Relaxed structures: F-43m ZnTe(111)A on R-3 Zn2SiO4(21-31)

8 cells of ZnTe(111)A on 1 of Zn2SiO4(21-31), with [10-1] along [1-10-1]; the film is strained by +1.9% and −2.9% in the plane and +0.4% along its normal. The learned potential PET-MAD placed the film on the substrate, for up to three pairs of terminations. DFT then relaxed up to 6 Å on each side of the interface, with the rest of the substrate held and the rest of the film rigid, and the same atoms of each slab alone.

The interface (120 O, 30 Si, 56 Te and 116 Zn atoms), relaxed in r2SCAN+rVV10:
322
Lattice="8.6096 0 0 0.6978 14.738 0 0 0 57.6" pbc="T T F"
O 7.141 8.375 6.73
O 7.817 0.298 6.812
O 1.213 3.754 7.012
Zn 0.173 2.161 7.065
O 4.536 7.956 7.097
O 1.685 13.054 7.136
Zn 6.033 0.001 7.241
Zn 7.267 10.04 7.299
O 5.34 13.546 7.276
Zn 2.918 7.164 7.427
O 7.08 3.221 7.545
O 1.406 8.215 7.561
Zn 7.737 5.022 7.743
Si 5.985 7.808 7.716
Zn 2.54 11.675 7.937
Si 0.967 14.278 7.856
O 6.326 6.253 8.132
O 6.977 11.639 8.064
O 1.166 0.851 8.222
O 3.179 5.382 8.153
Si 1.848 4.433 8.342
O 4.32 11.287 8.417
Si 5.53 12.406 8.372
O 5.834 1.226 8.757
O 0.617 5.411 8.833
O 1.19 10.537 8.807
Si 6.517 2.674 8.982
Si 1.399 8.905 8.997
O 6.031 8.813 9.09
Zn 4.874 5.455 9.172
O 8.85 13.689 9.25
Zn 8.43 11.81 9.409
O 2.215 3.345 9.503
O 5.386 3.646 9.637
O 2.852 8.619 9.732
Zn 4.411 9.733 9.661
Zn 0.981 1.905 9.828
O 5.676 13.022 9.884
O 7.785 2.653 10.02
O 8.885 8.294 10.015
Zn 5.361 0.136 10.273
Zn 8.832 6.402 10.424
Zn 3.809 2.963 10.533
Zn 7.222 9.054 10.629
O 4.868 6.451 10.879
O 3.837 1.081 11.009
O 7.708 10.918 10.974
Zn 3.158 7.333 11.145
O 1.235 0.616 11.231
Zn 9.055 14.152 11.171
O 7.311 5.6 11.325
O 1.815 5.985 11.46
O 4.378 10.481 11.542
O 6.723 0.327 11.627
Zn 7.657 3.726 11.644
Zn 5.048 12.319 11.58
Si 2.686 0.438 11.944
Si 6.092 6.483 11.965
O 3.446 3.97 12.149
O 6.654 7.997 12.171
O 3.657 13.584 12.219
O 9.205 12.607 12.406
Si 2.067 4.767 12.5
Si 7.938 11.569 12.459
O 0.8 3.728 12.553
O 6.348 2.752 12.74
O 3.352 8.339 12.788
O 6.559 12.365 12.81
Si 6.622 1.16 13.015
Si 3.913 9.853 12.993
Zn 2.351 12.616 13.31
O 2.548 1.247 13.353
Zn 4.952 3.995 13.377
O 5.649 5.825 13.399
O 8.212 10.373 13.529
O 2.724 10.751 13.671
O 8.049 0.97 13.795
Zn 0.921 2.216 13.79
Zn 6.873 8.998 13.831
O 5.447 0.521 13.943
O 2.291 5.443 13.974
O 5.16 9.877 14.045
Zn 2.771 7.289 14.317
Zn 6.183 13.375 14.42
Zn 1.185 10.063 14.628
Zn 3.899 1.411 14.731
O 2.209 13.561 15.003
O 4.38 3.257 15.074
O 1.223 8.179 15.104
Zn 9.105 14.44 15.217
Zn 5.749 6.484 15.258
O 7.231 7.731 15.253
O 4.644 12.688 15.377
O 7.766 13.065 15.519
O 1.022 2.876 15.649
Zn 1.718 4.705 15.67
O 4.122 7.454 15.695
Zn 5.017 10.822 15.738
Si 8.658 7.54 16.033
Si 3.455 13.586 16.054
O 0.809 11.073 16.238
O 3.319 0.361 16.26
O 0.322 5.948 16.308
Si 4.603 3.934 16.548
O 5.87 4.972 16.495
O 6.773 10.831 16.642
Si 8.039 11.869 16.589
O 3.711 9.855 16.829
O 8.626 0.704 16.877
O 3.224 4.73 16.899
Si 0.578 2.217 17.082
Si 3.984 8.263 17.104
Zn 7.626 4.981 17.399
O 8.52 8.349 17.442
Zn 2.315 11.098 17.467
O 3.011 12.927 17.488
O 4.877 2.738 17.618
O 7.998 3.115 17.76
Zn 3.538 1.363 17.92
O 5.411 8.072 17.884
Zn 6.893 9.319 17.879
O 2.81 7.624 18.033
O 1.824 2.242 18.134
O 8.263 12.546 18.063
Zn 8.743 14.392 18.406
Zn 2.848 5.74 18.509
Zn 6.459 2.428 18.717
Zn 1.262 8.514 18.82
O 7.483 5.926 19.092
O 6.497 0.544 19.194
O 1.742 10.36 19.163
O 3.896 0.096 19.342
Zn 5.77 6.805 19.306
Zn 3.112 13.587 19.347
O 1.309 5.053 19.466
O 4.431 5.43 19.608
O 6.994 9.979 19.738
Zn 1.682 3.187 19.827
Zn 7.691 11.808 19.759
O 1.485 14.556 19.784
Si 8.729 5.95 20.144
Si 6.021 14.643 20.122
O 6.083 3.438 20.327
O 0.681 7.464 20.349
O 6.295 13.051 20.397
Si 1.966 11.036 20.637
O 3.233 12.075 20.584
O 3.438 3.196 20.731
Si 4.704 4.234 20.678
O 0.376 2.219 20.919
O 5.989 7.807 20.966
O 0.587 11.833 20.988
Si 0.65 0.637 21.181
Si 6.56 9.313 21.169
Zn 5 12.02 21.403
O 5.223 0.733 21.517
Zn 7.578 3.45 21.578
O 8.296 5.282 21.586
O 2.273 9.836 21.708
O 5.357 10.193 21.841
O 2.092 0.474 21.92
Zn 3.594 1.679 21.951
Zn 0.934 8.462 22.023
O 8.091 0.019 22.13
O 4.919 4.896 22.174
O 7.823 9.349 22.198
Zn 5.387 6.753 22.475
Zn 8.783 12.873 22.561
Zn 6.544 0.927 22.919
Zn 3.849 9.546 22.887
O 4.866 13.072 23.006
Zn 3.093 13.819 23.201
O 7.019 2.767 23.326
O 3.836 7.618 23.287
Zn 8.374 5.947 23.44
O 1.247 7.201 23.499
O 1.823 12.413 23.474
O 7.275 12.207 23.563
O 3.85 2.282 23.803
O 6.799 6.999 23.811
Zn 4.375 4.163 23.901
Zn 7.639 10.343 23.855
Si 6.036 13.102 24.127
Si 2.69 7.001 24.26
O 6.617 14.599 24.405
O 2.925 5.393 24.55
O 3.414 10.522 24.513
O 6.092 9.456 24.687
Si 2.03 11.374 24.702
Si 7.199 3.356 24.841
O 8.398 4.497 24.806
O 0.763 10.343 24.769
O 2.692 0.027 24.85
Si 3.121 1.573 25.108
Si 6.524 7.94 25.109
O 5.844 4.232 25.212
Zn 1.613 4.224 25.331
O 5.431 12.529 25.53
O 1.856 2.436 25.554
O 2.585 7.822 25.669
Zn 4.946 10.655 25.735
O 7.341 2.139 25.9
O 5.354 7.204 25.977
O 7.853 8.049 26.044
Zn 0.999 8.834 25.976
Zn 5.937 0.739 26.123
O 2.228 12.228 26.07
Zn 3.804 13.431 26.192
O 4.176 1.464 26.36
Zn 6.049 5.518 26.582
Zn 3.927 7.975 27.158
Zn 7.872 1.631 27.796
Zn 1.342 12.498 27.802
Zn 7.425 8.657 27.981
Te 7.743 13.856 28.134
Zn 3.266 1.479 28.162
Te 5.208 9.968 28.268
Te 1.09 9.935 28.483
Te 1.202 2.938 28.636
Te 2.917 6.112 28.579
Te 7.597 6.105 28.639
Te 3.595 13.664 28.742
Te 5.522 2.577 28.971
Zn 5.169 5.08 29.015
Zn 7.709 13.761 30.864
Zn 1.018 9.957 31.128
Zn 5.335 10.062 31.081
Zn 0.884 2.611 31.159
Zn 3.06 6.342 31.187
Zn 7.321 6.258 31.326
Zn 3.398 13.696 31.364
Zn 5.151 2.614 31.524
Te 7.519 11.289 31.946
Te 4.933 0.098 32.137
Te 0.521 0.17 32.068
Te 0.898 7.523 32.092
Te 5.217 7.597 32.065
Te 3.191 11.182 32.075
Te 7.367 3.821 32.197
Te 2.982 3.885 32.169
Zn 0.565 0.174 34.735
Zn 4.869 0.174 34.735
Zn 2.892 3.858 34.735
Zn 7.196 3.858 34.735
Zn 0.913 7.543 34.735
Zn 5.218 7.543 34.735
Zn 3.24 11.227 34.735
Zn 7.545 11.227 34.735
Te 2.736 1.394 35.629
Te 7.04 1.394 35.629
Te 0.758 5.078 35.629
Te 5.062 5.078 35.629
Te 3.084 8.763 35.629
Te 7.389 8.763 35.629
Te 1.107 12.447 35.629
Te 5.411 12.447 35.629
Zn 2.775 1.402 38.263
Zn 7.08 1.402 38.263
Zn 0.797 5.086 38.263
Zn 5.102 5.086 38.263
Zn 3.124 8.771 38.263
Zn 7.429 8.771 38.263
Zn 1.146 12.455 38.263
Zn 5.451 12.455 38.263
Te 0.641 2.622 39.157
Te 4.946 2.622 39.157
Te 2.968 6.306 39.157
Te 7.273 6.306 39.157
Te 0.99 9.991 39.157
Te 5.295 9.991 39.157
Te 3.317 13.675 39.157
Te 7.622 13.675 39.157
Zn 0.681 2.63 41.791
Zn 4.986 2.63 41.791
Zn 3.008 6.314 41.791
Zn 7.313 6.314 41.791
Zn 1.03 9.999 41.791
Zn 5.335 9.999 41.791
Zn 3.357 13.684 41.791
Zn 7.662 13.684 41.791
Te 0.525 0.166 42.685
Te 4.83 0.166 42.685
Te 2.852 3.85 42.685
Te 7.157 3.85 42.685
Te 0.874 7.535 42.685
Te 5.179 7.535 42.685
Te 3.201 11.219 42.685
Te 7.506 11.219 42.685
Zn 0.565 0.174 45.319
Zn 4.869 0.174 45.319
Zn 2.892 3.858 45.319
Zn 7.196 3.858 45.319
Zn 0.913 7.543 45.319
Zn 5.218 7.543 45.319
Zn 3.24 11.227 45.319
Zn 7.545 11.227 45.319
Te 7.024 1.392 45.956
Te 3.068 8.761 45.956
Te 2.723 1.39 46.278
Te 0.747 5.077 46.274
Te 5.06 5.081 46.273
Te 7.377 8.759 46.278
Te 1.104 12.45 46.273
Te 5.4 12.446 46.274
Zn 6.952 1.379 48.439
Zn 2.996 8.748 48.439
Zn 2.664 1.23 48.963
Zn 0.569 5.165 48.956
Zn 5.161 5.162 48.96
Zn 7.318 8.599 48.963
Zn 1.205 12.531 48.96
Zn 5.222 12.534 48.956
Te 0.462 2.572 49.76
Te 4.89 2.598 49.78
Te 2.891 6.359 49.781
Te 5.115 9.941 49.76
Te 0.934 9.967 49.78
Te 7.545 13.727 49.781
Te 7.184 6.296 50.11
Te 3.229 13.665 50.11
Zn 6.973 1.402 50.877
Zn 3.017 8.771 50.877

The strained slab of F-43m ZnTe(111)A alone (56 Te and 56 Zn atoms), relaxed in r2SCAN+rVV10:
112
Lattice="8.6096 0 0 0.6978 14.738 0 0 0 35.84" pbc="T T F"
Zn 2.773 1.348 6.729
Zn 7.387 1.325 6.731
Zn 5.252 5.3 6.734
Zn 3.43 8.693 6.731
Zn 7.429 8.716 6.731
Zn 1.298 12.671 6.733
Te 5.096 2.649 6.825
Te 0.768 2.891 6.766
Te 2.9 6.223 6.752
Te 7.629 6.188 6.769
Te 1.141 10.021 6.825
Te 5.423 10.26 6.765
Te 3.675 13.56 6.77
Te 7.554 13.591 6.75
Zn 0.752 2.651 9.408
Zn 3.069 6.323 9.403
Zn 7.393 6.323 9.41
Zn 5.407 10.021 9.408
Zn 3.437 13.692 9.41
Zn 7.723 13.691 9.402
Zn 5.059 2.645 9.496
Zn 1.103 10.015 9.495
Te 0.589 0.175 10.32
Te 4.895 0.171 10.348
Te 2.909 3.866 10.348
Te 0.939 7.541 10.349
Te 5.244 7.546 10.32
Te 7.563 11.235 10.347
Te 7.228 3.865 10.351
Te 3.273 11.234 10.351
Zn 0.553 0.166 12.969
Zn 4.858 0.166 12.969
Zn 2.88 3.85 12.969
Zn 7.185 3.85 12.969
Zn 0.902 7.535 12.969
Zn 5.207 7.535 12.969
Zn 3.229 11.22 12.969
Zn 7.534 11.22 12.969
Te 2.724 1.386 13.863
Te 7.029 1.386 13.863
Te 0.746 5.071 13.863
Te 5.051 5.071 13.863
Te 3.073 8.755 13.863
Te 7.378 8.755 13.863
Te 1.095 12.44 13.863
Te 5.4 12.44 13.863
Zn 2.764 1.394 16.497
Zn 7.069 1.394 16.497
Zn 0.786 5.079 16.497
Zn 5.091 5.079 16.497
Zn 3.113 8.763 16.497
Zn 7.418 8.763 16.497
Zn 1.135 12.448 16.497
Zn 5.44 12.448 16.497
Te 0.63 2.614 17.391
Te 4.935 2.614 17.391
Te 2.957 6.299 17.391
Te 7.262 6.299 17.391
Te 0.979 9.983 17.391
Te 5.284 9.983 17.391
Te 3.306 13.668 17.391
Te 7.611 13.668 17.391
Zn 0.67 2.622 20.025
Zn 4.974 2.622 20.025
Zn 2.997 6.307 20.025
Zn 7.301 6.307 20.025
Zn 1.019 9.991 20.025
Zn 5.323 9.991 20.025
Zn 3.345 13.676 20.025
Zn 7.65 13.676 20.025
Te 0.514 0.158 20.919
Te 4.819 0.158 20.919
Te 2.841 3.842 20.919
Te 7.145 3.842 20.919
Te 0.863 7.527 20.919
Te 5.167 7.527 20.919
Te 3.19 11.211 20.919
Te 7.494 11.211 20.919
Zn 0.553 0.166 23.553
Zn 4.858 0.166 23.553
Zn 2.88 3.85 23.553
Zn 7.185 3.85 23.553
Zn 0.902 7.535 23.553
Zn 5.207 7.535 23.553
Zn 3.229 11.22 23.553
Zn 7.534 11.22 23.553
Te 7.013 1.384 24.19
Te 3.057 8.753 24.19
Te 2.712 1.382 24.512
Te 0.735 5.07 24.508
Te 5.049 5.073 24.507
Te 7.365 8.751 24.512
Te 1.093 12.442 24.507
Te 5.389 12.439 24.508
Zn 6.941 1.371 26.673
Zn 2.985 8.74 26.673
Zn 2.653 1.222 27.197
Zn 0.557 5.157 27.19
Zn 5.149 5.155 27.194
Zn 7.307 8.591 27.197
Zn 1.194 12.524 27.194
Zn 5.211 12.526 27.19
Te 0.45 2.565 27.994
Te 4.879 2.59 28.014
Te 2.88 6.351 28.015
Te 5.104 9.934 27.994
Te 0.923 9.959 28.014
Te 7.534 13.72 28.015
Te 7.173 6.289 28.344
Te 3.217 13.658 28.344
Zn 6.962 1.395 29.111
Zn 3.006 8.764 29.111

The interface (120 O, 30 Si, 56 Te and 116 Zn atoms), relaxed in r2SCAN+rVV10:
322
Lattice="8.6096 0 0 0.6978 14.738 0 0 0 57.6" pbc="T T F"
O 7.817 0.298 6.846
O 7.141 8.375 6.763
O 1.213 3.754 7.046
Zn 0.173 2.161 7.099
O 4.536 7.956 7.131
O 1.685 13.054 7.17
Zn 6.033 0.001 7.275
Zn 7.267 10.04 7.333
O 5.34 13.546 7.309
Zn 2.918 7.164 7.461
O 7.08 3.221 7.579
O 1.406 8.215 7.594
Si 5.985 7.808 7.75
Zn 7.737 5.022 7.776
Si 0.967 14.278 7.89
Zn 2.54 11.675 7.971
O 6.977 11.639 8.098
O 3.179 5.382 8.187
O 6.326 6.253 8.166
O 1.166 0.851 8.255
Si 1.848 4.433 8.376
Si 5.53 12.406 8.406
O 4.32 11.287 8.451
O 5.834 1.226 8.791
O 1.19 10.537 8.841
O 0.617 5.411 8.867
Si 6.517 2.674 9.016
Si 1.399 8.905 9.031
O 6.031 8.813 9.124
Zn 4.874 5.455 9.206
O 8.85 13.689 9.284
Zn 8.43 11.81 9.443
O 2.215 3.345 9.537
O 5.386 3.646 9.671
Zn 4.411 9.733 9.694
O 2.852 8.619 9.766
Zn 0.981 1.905 9.861
O 5.676 13.022 9.918
O 8.885 8.294 10.049
O 7.785 2.653 10.054
Zn 5.361 0.136 10.306
Zn 8.832 6.402 10.458
Zn 3.809 2.963 10.567
Zn 7.222 9.054 10.662
O 4.868 6.451 10.913
O 3.837 1.081 11.043
O 7.708 10.918 11.008
Zn 3.158 7.333 11.178
Zn 9.055 14.152 11.205
O 1.235 0.616 11.265
O 7.311 5.6 11.358
O 1.815 5.985 11.494
O 4.378 10.481 11.576
Zn 5.048 12.319 11.614
O 6.723 0.327 11.66
Zn 7.657 3.726 11.677
Si 2.686 0.438 11.977
Si 6.092 6.483 11.999
O 3.446 3.97 12.182
O 6.654 7.997 12.204
O 3.657 13.584 12.252
O 9.205 12.607 12.44
Si 2.067 4.767 12.534
Si 7.938 11.569 12.493
O 0.8 3.728 12.586
O 6.348 2.752 12.774
O 3.352 8.339 12.822
O 6.559 12.365 12.844
Si 6.622 1.16 13.049
Si 3.913 9.853 13.027
Zn 2.351 12.616 13.344
O 2.548 1.247 13.386
Zn 4.952 3.995 13.411
O 5.649 5.825 13.432
O 8.212 10.373 13.562
O 2.724 10.751 13.705
O 8.049 0.97 13.829
Zn 0.921 2.216 13.824
Zn 6.873 8.998 13.865
O 5.447 0.521 13.977
O 2.291 5.443 14.008
O 5.16 9.877 14.079
Zn 2.771 7.289 14.351
Zn 6.183 13.375 14.454
Zn 1.185 10.063 14.662
Zn 3.899 1.411 14.765
O 2.209 13.561 15.037
O 4.38 3.257 15.108
O 1.223 8.179 15.138
Zn 5.749 6.484 15.292
O 7.231 7.731 15.287
Zn 9.105 14.44 15.251
O 4.644 12.688 15.411
O 7.766 13.065 15.553
O 1.022 2.876 15.683
Zn 1.718 4.705 15.704
O 4.122 7.454 15.729
Zn 5.017 10.822 15.772
Si 8.658 7.54 16.067
Si 3.455 13.586 16.088
O 3.319 0.361 16.294
O 0.322 5.948 16.342
O 0.809 11.073 16.272
O 5.87 4.972 16.529
Si 4.603 3.934 16.582
Si 8.039 11.869 16.623
O 6.773 10.831 16.676
O 8.626 0.704 16.911
O 3.224 4.73 16.933
O 3.711 9.855 16.863
Si 0.578 2.217 17.116
Si 3.984 8.263 17.138
Zn 7.626 4.981 17.433
O 8.52 8.349 17.476
Zn 2.315 11.098 17.5
O 3.011 12.927 17.522
O 4.877 2.738 17.652
O 7.998 3.115 17.794
O 5.411 8.072 17.918
Zn 6.893 9.319 17.913
Zn 3.538 1.363 17.954
O 2.81 7.624 18.066
O 8.263 12.546 18.097
O 1.824 2.242 18.168
Zn 8.743 14.392 18.44
Zn 2.848 5.74 18.543
Zn 6.459 2.428 18.751
Zn 1.262 8.514 18.854
O 7.483 5.926 19.126
O 6.497 0.544 19.227
O 1.742 10.36 19.197
Zn 5.77 6.805 19.34
O 3.896 0.096 19.376
Zn 3.112 13.587 19.381
O 1.309 5.053 19.5
O 4.431 5.43 19.642
O 6.994 9.979 19.772
Zn 7.691 11.808 19.793
O 1.485 14.556 19.818
Zn 1.682 3.187 19.861
Si 8.729 5.95 20.177
Si 6.021 14.643 20.156
O 6.083 3.438 20.361
O 0.681 7.464 20.383
O 6.295 13.051 20.431
O 3.233 12.075 20.618
Si 4.704 4.234 20.712
Si 1.966 11.036 20.671
O 3.438 3.196 20.765
O 0.376 2.219 20.952
O 5.989 7.807 21
O 0.587 11.833 21.022
Si 0.644 0.622 21.231
Si 6.528 9.327 21.205
O 5.221 0.729 21.543
Zn 5.009 12.032 21.466
O 8.244 5.299 21.612
Zn 7.528 3.448 21.699
O 2.192 9.867 21.76
O 5.287 10.173 21.833
Zn 3.561 1.623 21.929
O 2.076 0.39 21.999
Zn 0.794 8.567 21.954
O 5.045 4.862 22.176
O 8.801 14.723 22.195
O 7.73 9.419 22.304
Zn 5.437 6.725 22.516
O 3.587 7.365 22.514
Zn 3.797 9.294 22.681
Zn 8.947 12.834 22.694
Zn 6.537 0.916 22.952
O 4.915 12.967 23.129
Zn 3.223 13.816 23.338
Zn 8.146 6.083 23.429
O 1.073 7.283 23.389
O 6.908 2.753 23.488
O 2.538 5.065 23.601
Si 2.597 6.688 23.609
O 7.37 12.221 23.609
Zn 4.192 3.982 23.694
O 3.836 2.096 23.805
O 1.936 12.404 23.893
O 6.585 7.108 24.043
Zn 7.794 10.375 24.044
Si 6.108 13.098 24.246
O 3.58 10.244 24.367
O 6.511 14.669 24.419
O 8.215 4.63 24.687
O 0.987 10.092 24.831
Si 2.267 11.096 24.838
Si 6.923 3.658 24.882
Zn 1.395 4.015 24.978
O 5.548 4.537 24.978
O 3.024 7.353 25.041
O 3.557 14.637 25.09
Si 3.17 1.511 25.203
O 6.549 9.47 25.259
Zn 1.304 8.219 25.385
Zn 5.111 10.702 25.398
O 1.779 2.246 25.466
Si 6.822 7.863 25.504
O 5.661 12.449 25.648
Zn 4.522 6.024 25.848
Zn 6.146 0.974 26.091
O 8.302 7.608 26.053
Zn 2.303 13.671 26.107
O 7.088 2.752 26.249
O 4.299 1.713 26.406
O 2.708 11.635 26.352
O 5.723 7.3 26.58
Te 8.472 13.659 26.623
Te 2.539 5.048 26.989
Zn 3.64 2.888 27.891
Zn 3.095 10.82 28.149
Zn 7.358 3.28 28.173
Zn 5.539 7.015 28.525
Zn 1.167 14.316 28.763
Zn 1.399 6.49 28.916
Zn 7.771 10.527 29.1
Zn 5.735 14.216 29.099
Te 3.33 8.292 29.3
Te 5.467 11.677 29.307
Te 2.795 0.758 29.354
Te 5.311 4.473 29.36
Te 7.795 7.991 29.442
Te 7.069 0.952 29.655
Te 0.79 4.092 29.695
Te 1.273 11.853 29.684
Zn 2.832 0.75 32.048
Zn 5.2 4.4 32.023
Zn 3.197 8.126 32.027
Zn 7.503 8.079 32.079
Zn 5.492 11.753 32.063
Zn 7.152 0.759 32.241
Zn 0.818 4.409 32.211
Zn 1.238 11.761 32.278
Te 0.701 1.947 33.015
Te 5.006 1.947 33.015
Te 3.028 5.631 33.015
Te 7.333 5.631 33.015
Te 1.05 9.316 33.015
Te 5.355 9.316 33.015
Te 3.377 13 33.015
Te 7.682 13 33.015
Zn 0.741 1.955 35.649
Zn 5.046 1.955 35.649
Zn 3.068 5.639 35.649
Zn 7.373 5.639 35.649
Zn 1.09 9.324 35.649
Zn 5.395 9.324 35.649
Zn 3.417 13.008 35.649
Zn 7.721 13.008 35.649
Te 2.912 3.175 36.543
Te 7.217 3.175 36.543
Te 0.934 6.86 36.543
Te 5.239 6.86 36.543
Te 3.261 10.544 36.543
Te 7.566 10.544 36.543
Te 1.283 14.229 36.543
Te 5.588 14.229 36.543
Zn 2.952 3.183 39.177
Zn 7.256 3.183 39.177
Zn 0.973 6.868 39.177
Zn 5.278 6.868 39.177
Zn 3.3 10.552 39.177
Zn 7.605 10.552 39.177
Zn 1.323 14.237 39.177
Zn 5.627 14.237 39.177
Te 2.796 0.719 40.071
Te 7.1 0.719 40.071
Te 0.818 4.403 40.071
Te 5.122 4.403 40.071
Te 3.144 8.088 40.071
Te 7.449 8.088 40.071
Te 1.166 11.772 40.071
Te 5.471 11.772 40.071
Zn 2.835 0.727 42.705
Zn 7.14 0.727 42.705
Zn 0.857 4.411 42.705
Zn 5.162 4.411 42.705
Zn 3.184 8.096 42.705
Zn 7.489 8.096 42.705
Zn 1.206 11.78 42.705
Zn 5.511 11.78 42.705
Te 0.701 1.947 43.599
Te 5.006 1.947 43.599
Te 3.028 5.631 43.599
Te 7.333 5.631 43.599
Te 1.05 9.316 43.599
Te 5.355 9.316 43.599
Te 3.377 13 43.599
Te 7.682 13 43.599
Zn 0.652 1.961 46.233
Zn 4.993 1.961 46.229
Zn 2.988 5.633 46.224
Zn 7.299 5.621 46.232
Zn 1.037 9.33 46.229
Zn 5.306 9.33 46.233
Zn 3.343 12.99 46.232
Zn 7.641 13.002 46.224
Te 2.834 3.152 47.129
Te 7.138 3.174 47.099
Te 0.84 6.865 47.129
Te 5.165 6.861 47.128
Te 3.182 10.543 47.099
Te 7.488 10.521 47.129
Te 1.209 14.229 47.128
Te 5.494 14.234 47.129
Zn 7.115 3.185 49.722
Zn 2.839 3.731 49.686
Zn 1.297 6.594 49.701
Zn 4.609 6.574 49.667
Zn 3.159 10.554 49.722
Zn 7.492 11.1 49.686
Zn 9.263 13.943 49.667
Zn 5.951 13.963 49.701
Te 6.95 0.779 50.845
Te 0.634 4.38 50.826
Te 2.994 8.148 50.845
Te 5.287 11.749 50.826
Te 5.033 4.362 50.859
Te 1.077 11.732 50.859

The strained slab of F-43m ZnTe(111)A alone (56 Te and 56 Zn atoms), relaxed in r2SCAN+rVV10:
112
Lattice="8.6096 0 0 0.6978 14.738 0 0 0 38.4" pbc="T T F"
Te 2.583 5.093 6.904
Te 7.239 12.458 6.904
Zn 3.089 3.428 8.788
Zn 1.464 6.422 8.788
Zn 7.743 10.795 8.791
Zn 6.119 13.791 8.785
Te 3.437 0.788 9.749
Zn 5.854 6.912 9.736
Zn 1.899 14.282 9.735
Te 8.09 8.157 9.752
Te 7.457 0.562 10.048
Zn 7.606 3.099 9.954
Te 3.501 7.931 10.048
Zn 3.65 10.468 9.954
Te 5.414 4.381 10.059
Te 1.458 11.751 10.059
Te 1.162 4.31 10.375
Te 5.814 11.68 10.375
Zn 3.215 0.69 12.562
Zn 7.868 8.059 12.564
Zn 7.48 0.672 12.706
Zn 5.509 4.349 12.713
Zn 3.525 8.041 12.706
Zn 1.553 11.718 12.713
Zn 1.211 4.356 12.919
Zn 5.865 11.725 12.919
Te 1.049 1.891 13.623
Te 5.354 1.891 13.623
Te 3.376 5.576 13.623
Te 7.68 5.576 13.623
Te 1.398 9.26 13.623
Te 5.702 9.26 13.623
Te 3.725 12.945 13.623
Te 8.029 12.945 13.623
Zn 1.088 1.899 16.257
Zn 5.393 1.899 16.257
Zn 3.415 5.584 16.257
Zn 7.72 5.584 16.257
Zn 1.437 9.268 16.257
Zn 5.742 9.268 16.257
Zn 3.764 12.953 16.257
Zn 8.069 12.953 16.257
Te 3.259 3.119 17.151
Te 7.564 3.119 17.151
Te 1.281 6.804 17.151
Te 5.586 6.804 17.151
Te 3.608 10.489 17.151
Te 7.913 10.489 17.151
Te 1.63 14.173 17.151
Te 5.935 14.173 17.151
Zn 3.299 3.127 19.785
Zn 7.604 3.127 19.785
Zn 1.321 6.812 19.785
Zn 5.626 6.812 19.785
Zn 3.648 10.496 19.785
Zn 7.953 10.496 19.785
Zn 1.67 14.181 19.785
Zn 5.975 14.181 19.785
Te 3.143 0.663 20.679
Te 7.448 0.663 20.679
Te 1.165 4.348 20.679
Te 5.47 4.348 20.679
Te 3.492 8.032 20.679
Te 7.797 8.032 20.679
Te 1.514 11.717 20.679
Te 5.819 11.717 20.679
Zn 3.183 0.671 23.313
Zn 7.487 0.671 23.313
Zn 1.205 4.356 23.313
Zn 5.51 4.356 23.313
Zn 3.532 8.04 23.313
Zn 7.836 8.04 23.313
Zn 1.554 11.725 23.313
Zn 5.859 11.725 23.313
Te 1.049 1.891 24.207
Te 5.354 1.891 24.207
Te 3.376 5.576 24.207
Te 7.68 5.576 24.207
Te 1.398 9.26 24.207
Te 5.702 9.26 24.207
Te 3.725 12.945 24.207
Te 8.029 12.945 24.207
Zn 1 1.906 26.841
Zn 5.34 1.905 26.837
Zn 3.335 5.577 26.832
Zn 7.646 5.565 26.84
Zn 1.384 9.274 26.837
Zn 5.653 9.275 26.841
Zn 3.69 12.934 26.84
Zn 7.989 12.946 26.832
Te 3.181 3.097 27.737
Te 7.486 3.118 27.707
Te 1.188 6.809 27.737
Te 5.513 6.805 27.736
Te 3.53 10.487 27.707
Te 7.835 10.466 27.737
Te 1.557 14.174 27.736
Te 5.842 14.178 27.737
Zn 7.462 3.129 30.33
Zn 3.186 3.676 30.294
Zn 1.645 6.539 30.309
Zn 4.957 6.518 30.275
Zn 3.506 10.498 30.33
Zn 7.84 11.045 30.294
Zn 1.001 13.887 30.275
Zn 6.298 13.908 30.309
Te 0.981 4.324 31.434
Te 5.635 11.693 31.434
Te 7.297 0.723 31.453
Te 5.38 4.307 31.467
Te 3.341 8.092 31.453
Te 1.424 11.676 31.467
